Relaxed point defects in Li3BN2 (P21/c)

Each is one defect in a periodic cell, named by the atoms that it adds and removes. Nearby atoms may have rearranged, and its site needn't be the most stable one. Unless it was free, the lattice is the bulk crystal's, which may come from another functional.

One B vacancy (B15Li48N32, net moment 1 μB), relaxed in r2SCAN:
95
Lattice="-2.6146 7.038 6.1924 2.6146 7.038 -6.1924 -15.441 0 12.3833" pbc="T T T"
N 1.58 4.759 -3.861
Li -0.243 6.957 -2.336
N 0.938 9.14 -2.309
N -2.113 7.452 -1.789
Li -0.809 9.094 -1.178
B -0.643 4.817 -1.149
Li -1.257 6.914 -0.025
Li -3.89 7.09 -0.022
Li -1.495 3.707 0.753
N -0.391 8.485 0.824
Li -1.596 10.566 0.78
B -4.492 9.249 1.054
Li -4.328 4.937 1.16
N -3.367 3.076 1.286
N -3.483 10.089 1.303
N -3.032 6.587 1.745
Li -2.16 8.458 1.908
Li -2.119 1.525 1.971
B -1.986 5.803 2.023
B -1.904 12.749 2.019
N -6.12 4.828 2.252
Li -4.812 7.183 2.341
Li -5.144 10.45 3.027
Li -5.212 3.341 3.109
Li -2.622 3.658 3.091
Li -2.615 10.595 3.079
Li -8.022 6.943 3.849
Li -2.914 7.046 3.904
N -1.749 8.984 3.912
N -6.791 9.145 3.902
B -5.757 1.239 4.186
Li -5.6 5.553 4.225
B -5.776 8.345 4.223
Li -5.586 12.615 4.185
N -9.85 7.459 4.49
N -4.775 7.514 4.55
N -4.257 11.032 4.713
N -4.228 3.96 4.799
Li -8.54 9.088 5.049
B -8.336 4.786 5.078
B -3.244 4.814 5.112
Li -3.396 9.203 5.102
N -7.368 12.539 5.327
Li -6.094 3.411 5.412
N -7.327 5.616 5.358
Li -6.089 10.535 5.389
Li -3.93 6.782 6.205
Li -8.898 6.907 6.195
Li -11.423 7.155 6.174
Li -6.371 7.155 6.155
Li -9.344 3.642 6.938
N -8.122 1.379 7.016
N -8.059 8.487 7.049
Li -9.444 10.557 6.974
Li -6.874 4.963 7.305
B -7.02 9.301 7.261
N -11.175 3.093 7.532
Li -12.086 5.063 7.471
N -11.474 9.822 7.653
N -5.416 6.654 7.87
N -10.675 6.654 7.963
Li -9.868 1.463 8.121
B -9.661 5.809 8.174
Li -9.731 8.422 8.207
B -9.72 12.73 8.195
N -8.637 4.98 8.391
Li -12.069 8.046 8.419
Li -7.325 7.127 8.494
Li -12.915 10.422 9.188
Li -10.301 3.652 9.269
Li -10.457 10.527 9.317
Li -12.934 3.306 9.381
Li -10.771 6.765 10.057
N -9.384 9.112 10.148
B -13.51 1.198 10.38
Li -13.35 5.53 10.43
B -13.503 8.303 10.372
Li -13.306 12.605 10.452
N -12.5 7.481 10.678
N -11.958 10.985 10.996
N -12.084 3.889 11.127
Li -11.16 9.043 11.246
B -11.037 4.697 11.334
N -15.095 5.636 11.59
Li -13.811 10.452 11.613
N -15.103 12.716 11.624
Li -14.052 3.222 11.784
Li -11.67 6.884 12.419
Li -14.166 7.152 12.39
N -15.27 2.311 13.228
Li -14.657 4.944 13.524
B -14.809 9.303 13.475
N -13.298 6.585 14.131
N -16.371 5.038 14.679
Li -15.167 7.078 14.698
